Relaxed crystal structures

GaHCl2 (C2/c), relaxed in r2SCAN+D4:
{"group": "C2/c", "cell": {"a": 6.183, "b": 11.855, "c": 9.751, "beta": 93.98}, "sites": [["Ga", "8f", 0.1982, 0.1304, 0.0786], ["H", "8f", 0.1238, 0.4441, 0.8564], ["Cl", "8f", 0.1496, 0.1098, 0.4204], ["Cl", "8f", 0.2424, 0.3191, 0.1457]]}

GaH3 (P21/c), relaxed in r2SCAN+D4:
{"group": "P2_1/n", "cell": {"a": 4.567, "b": 8.455, "c": 6.988, "beta": 122.47}, "sites": [["Ga", "4e", 0.0161, 0.1408, 0.0705], ["H", "4e", 0.8929, 0.1622, 0.2341], ["H", "4e", 0.1251, 0.2637, 0.9583], ["H", "4e", 0.2896, 0.9817, 0.1505]]}

GaH2(BH4) (P21), relaxed in r2SCAN+D4:
{"group": "P2_1", "cell": {"a": 4.781, "b": 6.207, "c": 5.757, "beta": 112.62}, "sites": [["Ga", "2a", 0.0805, 0.12, 0.2745], ["B", "2a", 0.28, 0.7657, 0.0742], ["H", "2a", 0.5499, 0.7578, 0.1684], ["H", "2a", 0.8031, 1.073, -0.0409], ["H", "2a", -0.0552, 0.0441, 0.4616], ["H", "2a", 0.374, 0.2277, 0.2902], ["H", "2a", 0.1576, 0.8272, 0.2162], ["H", "2a", 0.1985, 0.8725, -0.1194]]}

GaH2(BH4) (Cmcm), relaxed in r2SCAN+D4:
{"group": "Cmcm", "cell": {"a": 5.136, "b": 12.46, "c": 5.841}, "sites": [["Ga", "4c", 0, 0.1368, 0.25], ["B", "4c", 0, 0.3126, 0.25], ["H", "8f", 0, 0.2537, 0.4279], ["H", "8g", 0.2724, 0.0881, 0.25], ["H", "8g", 0.2012, 0.3612, 0.25]]}

Ga(BH4)Cl2 (P21/m), relaxed in r2SCAN+D4:
{"group": "P2_1/m", "cell": {"a": 6.892, "b": 6.282, "c": 6.708, "beta": 114.91}, "sites": [["Ga", "2e", 0.0657, 0.25, 0.8338], ["B", "2e", 0.3832, 0.25, 0.8654], ["Cl", "2e", 0.0342, 0.25, 0.1398], ["Cl", "2e", 0.7911, 0.25, 0.5324], ["H", "4f", 0.2716, 0.4195, 0.8415], ["H", "2e", 0.5127, 0.25, 0.0514], ["H", "2e", 0.4257, 0.25, 0.711]]}

GaCH3Cl2 (C2/m), relaxed in r2SCAN+D4:
{"group": "C2/m", "cell": {"a": 11.943, "b": 6.729, "c": 7.264, "beta": 127.29}, "sites": [["Ga", "4i", 0.1684, 0, 0.2321], ["Cl", "4g", 0, 0.2435, 0], ["Cl", "4i", 0.1802, 0, 0.5416], ["C", "4i", 0.3203, 0, 0.2081], ["H", "4i", 0.2763, 0, 0.0258], ["H", "8j", 0.3846, 0.1323, 0.2909]]}

GaN2Cl3 (P63mc), relaxed in r2SCAN+D4:
{"group": "P6_3mc", "cell": {"a": 7.345, "c": 6.616}, "sites": [["Ga", "2b", "1/3", "2/3", 0.1], ["N", "2b", "1/3", "2/3", 0.4704], ["N", "2b", "1/3", "2/3", 0.6353], ["Cl", "6c", 0.1677, 0.8323, 0.076]]}

GaAlCl6 (Cm), relaxed in r2SCAN+D4:
{"group": "Cm", "cell": {"a": 11.945, "b": 6.811, "c": 7.02, "beta": 125.87}, "sites": [["Ga", "2a", 0.161, 0, 0.234], ["Al", "2a", 0.8458, 0, 0.7756], ["Cl", "4b", -0.0005, 0.2375, -0.0037], ["Cl", "2a", 0.3251, 0, 0.2015], ["Cl", "2a", 0.1899, 0, 0.5624], ["Cl", "2a", 0.6832, 0, 0.8065], ["Cl", "2a", 0.8056, 0, 0.4422]]}

Ga(BH4)Cl2 (P21/m), relaxed in PBE+D3:
{"group": "P2_1/m", "cell": {"a": 6.837, "b": 6.346, "c": 6.727, "beta": 115.88}, "sites": [["Ga", "2e", 0.059, 0.25, 0.8317], ["B", "2e", 0.3782, 0.25, 0.8548], ["Cl", "2e", 0.0391, 0.25, 0.1451], ["Cl", "2e", 0.771, 0.25, 0.5294], ["H", "4f", 0.2684, 0.4196, 0.8352], ["H", "2e", 0.5185, 0.25, 0.0403], ["H", "2e", 0.411, 0.25, 0.6941]]}

GaPH3Cl3 (P63mc), relaxed in r2SCAN+D4:
{"group": "P6_3mc", "cell": {"a": 7.782, "c": 6.393}, "sites": [["Ga", "2b", "1/3", "2/3", 0.1], ["P", "2b", "1/3", "2/3", 0.4721], ["Cl", "6c", 0.18, 0.82, -0.0029], ["H", "6c", 0.4281, 0.5719, 0.5611]]}
